Relaxed structures from a DFT study of Co (P63/mmc)

They can include metastable forms and reference structures, such as a clean host or a free molecule. Learned potentials proposed many of the starting structures, and made any amorphous part.

A crystal (Co2, net moment 3.2 μB), relaxed in rev-vdW-DF2:
{"group": "P6_3/mmc", "cell": {"a": 2.478, "c": 4.003}, "sites": [["Co", "2c", "1/3", "2/3", 0.25]]}

A crystal (Co2, net moment 3.5 μB), relaxed in r2SCAN+rVV10:
{"group": "P6_3/mmc", "cell": {"a": 2.463, "c": 4.004}, "sites": [["Co", "2c", "1/3", "2/3", 0.25]]}

A crystal (Co2, net moment 3.2 μB), relaxed in optB88-vdW:
{"group": "P6_3/mmc", "cell": {"a": 2.49, "c": 4.021}, "sites": [["Co", "2c", "1/3", "2/3", 0.25]]}

A crystal (Co2, net moment 3.3 μB), relaxed in RPBE:
{"group": "P6_3/mmc", "cell": {"a": 2.517, "c": 4.073}, "sites": [["Co", "2c", "1/3", "2/3", 0.25]]}
